Relaxed structures: I-42d MgGeAs2(110) on P42/mnm MnO2(100)

1 cell of MgGeAs2(110) on 4 of MnO2(100), with [1-1-1] along [01-2]; the film is strained by +4.2% and +3.4% in the plane and −2.6% along its normal. The learned potential PET-MAD placed the film on the substrate, for up to three pairs of terminations. DFT then relaxed up to 6 Å on each side of the interface, with the rest of the substrate held and the rest of the film rigid, and the same atoms of each slab alone.

The interface (22 As, 11 Ge, 11 Mg, 40 Mn and 80 O atoms), relaxed in r2SCAN+rVV10:
164
Lattice="5.7249 4.3807 0 -5.7249 4.3807 0 0 0 57.6" pbc="T T F"
O -2.865 2.79 6.731
O -0.003 2.79 6.731
O 2.86 2.79 6.731
O -0.003 7.171 6.731
Mn -1.433 2.264 7.705
Mn 1.429 2.264 7.705
Mn -1.433 6.645 7.705
Mn 1.429 6.645 7.705
O 0.002 1.186 8.476
O -2.861 5.567 8.476
O 0.002 5.567 8.476
O 2.864 5.567 8.476
O -4.294 3.455 9.1
O -1.432 3.455 9.1
O 1.431 3.455 9.1
O 4.293 3.455 9.1
Mn -2.862 4.377 9.912
Mn 0 4.377 9.912
Mn 2.863 4.377 9.912
Mn 0 8.758 9.912
O -4.293 5.233 10.759
O -1.431 5.233 10.759
O 1.432 5.233 10.759
O 4.294 5.233 10.759
O -2.863 3.041 11.27
O 0 3.041 11.27
O 2.862 3.041 11.27
O 0 7.422 11.27
Mn -1.431 2.19 12.125
Mn 1.431 2.19 12.125
Mn -1.431 6.571 12.125
Mn 1.431 6.571 12.125
O 0 1.333 12.982
O -2.862 5.714 12.982
O 0 5.714 12.982
O 2.862 5.714 12.982
O -4.294 3.524 13.459
O -1.431 3.524 13.459
O 1.431 3.524 13.459
O 4.294 3.524 13.459
Mn 0 0 14.316
Mn -2.862 4.381 14.316
Mn 0 4.381 14.316
Mn 2.863 4.381 14.316
O -4.294 5.238 15.173
O -1.431 5.238 15.173
O 1.431 5.238 15.173
O 4.294 5.238 15.173
O -2.862 3.047 15.649
O 0 3.047 15.649
O 2.862 3.047 15.649
O 0 7.428 15.649
Mn -1.431 2.19 16.506
Mn 1.431 2.19 16.506
Mn -1.431 6.571 16.506
Mn 1.431 6.571 16.506
O 0 1.333 17.363
O -2.862 5.714 17.363
O 0 5.714 17.363
O 2.862 5.714 17.363
O -4.294 3.524 17.84
O -1.431 3.524 17.84
O 1.431 3.524 17.84
O 4.294 3.524 17.84
Mn 0 0 18.697
Mn -2.862 4.381 18.697
Mn 0 4.381 18.697
Mn 2.863 4.381 18.697
O -4.294 5.238 19.553
O -1.431 5.238 19.553
O 1.431 5.238 19.553
O 4.294 5.238 19.553
O -2.862 3.047 20.03
O 0 3.047 20.03
O 2.862 3.047 20.03
O 0 7.428 20.03
Mn -1.431 2.19 20.887
Mn 1.431 2.19 20.887
Mn -1.431 6.571 20.887
Mn 1.431 6.571 20.887
O 0 1.333 21.744
O -2.862 5.714 21.744
O 0 5.714 21.744
O 2.862 5.714 21.744
O -4.294 3.524 22.22
O -1.431 3.524 22.22
O 1.431 3.524 22.22
O 4.294 3.524 22.22
Mn 0 0 23.077
Mn -2.862 4.381 23.077
Mn 0 4.381 23.077
Mn 2.863 4.381 23.077
O 4.292 5.249 23.907
O -4.286 5.254 23.908
O -1.438 5.258 23.912
O 1.436 5.258 23.9
O -2.859 3.073 24.447
O 0.007 3.066 24.455
O 2.863 3.086 24.454
O -0.004 7.458 24.453
Mn 1.45 6.561 25.248
Mn -1.448 2.174 25.277
Mn 1.461 2.174 25.261
Mn -1.459 6.578 25.292
O -0.001 5.641 26.031
O 0.016 1.254 26.07
O -2.865 5.675 26.097
O 2.856 5.665 26.089
O -4.317 3.361 26.712
O -1.41 3.357 26.699
O 1.438 3.37 26.726
O 4.303 3.404 26.757
Mn 0.029 4.441 27.322
Mn 0.064 0.056 27.379
Mn -2.868 4.269 27.52
Mn 2.817 4.332 27.535
O -1.36 5.095 28.311
O 1.337 5.155 28.32
O -4.336 4.994 28.439
O 4.37 5.248 28.386
As 2.745 3.206 29.861
Mg -1.387 5.575 30.119
As -2.676 3.089 30.194
Ge 4.011 5.183 30.193
As 0.024 0.861 31.884
Mg 1.277 3.16 31.952
Ge 1.397 7.594 31.984
As 0.104 5.513 32.192
As -2.814 3.33 33.906
Mg 4.236 5.369 34.021
As 2.857 3.068 34.087
Ge -1.453 5.404 34.057
As 0.031 5.251 35.985
Ge 1.426 3.186 36.073
Mg 1.385 7.566 36.069
As 0.035 1.122 36.159
As 2.899 3.312 38.03
Mg -1.478 5.376 38.121
Ge 4.288 5.377 38.118
As -2.833 3.061 38.205
As 0.031 0.87 40.08
Mg 1.385 3.185 40.164
Ge 1.426 7.567 40.167
As 0.035 5.503 40.253
As -2.826 3.312 42.124
Ge -1.437 5.377 42.212
Mg 4.247 5.376 42.215
As 2.892 3.061 42.3
As 0.031 5.251 44.174
As 0.035 1.122 44.348
Ge 1.426 3.186 44.262
Mg 1.385 7.566 44.258
As 2.881 3.319 46.25
Mg -1.462 5.369 46.315
Ge 4.273 5.393 46.293
As -2.85 3.072 46.394
As 0.027 0.89 48.243
Ge 1.395 7.573 48.372
Mg 1.415 3.157 48.468
As 0.058 5.471 48.514
Ge -1.907 5.555 49.911
Mg 3.848 5.323 50.004
As -3.032 3.415 50.433
As 2.74 3.042 50.753

The strained slab of I-42d MgGeAs2(110) alone (22 As, 11 Ge and 11 Mg atoms), relaxed in r2SCAN+rVV10:
44
Lattice="5.7249 4.3807 0 -5.7249 4.3807 0 0 0 34.56" pbc="T T F"
As 2.805 3.293 6.695
As -2.923 2.899 7.048
Mg -1.79 5.386 7.444
Ge 3.924 5.131 7.546
As 0.167 0.85 8.927
Mg 1.506 3.193 8.991
Ge 1.496 7.509 9.085
As 0.108 5.449 9.215
As -2.761 3.258 11.05
Mg 4.349 5.343 11.123
As 2.961 3.009 11.207
Ge -1.362 5.322 11.162
As 0.118 5.209 13.1
Ge 1.512 3.144 13.188
Mg 1.472 7.524 13.184
As 0.122 1.08 13.274
As 2.985 3.27 15.145
Mg -1.391 5.334 15.236
Ge 4.374 5.335 15.233
As -2.746 3.019 15.32
As 0.118 0.828 17.195
Mg 1.472 3.143 17.279
Ge 1.512 7.525 17.282
As 0.122 5.461 17.368
As -2.74 3.27 19.239
Ge -1.35 5.335 19.327
Mg 4.334 5.334 19.33
As 2.979 3.019 19.415
As 0.118 5.209 21.289
Ge 1.512 3.144 21.377
Mg 1.472 7.524 21.373
As 0.122 1.08 21.463
As 2.968 3.277 23.365
Mg -1.376 5.327 23.43
Ge 4.36 5.351 23.408
As -2.764 3.03 23.509
As 0.113 0.848 25.358
Ge 1.481 7.531 25.487
Mg 1.502 3.115 25.583
As 0.145 5.429 25.629
Ge -1.82 5.513 27.026
Mg 3.935 5.281 27.119
As -2.946 3.373 27.548
As 2.827 3 27.868
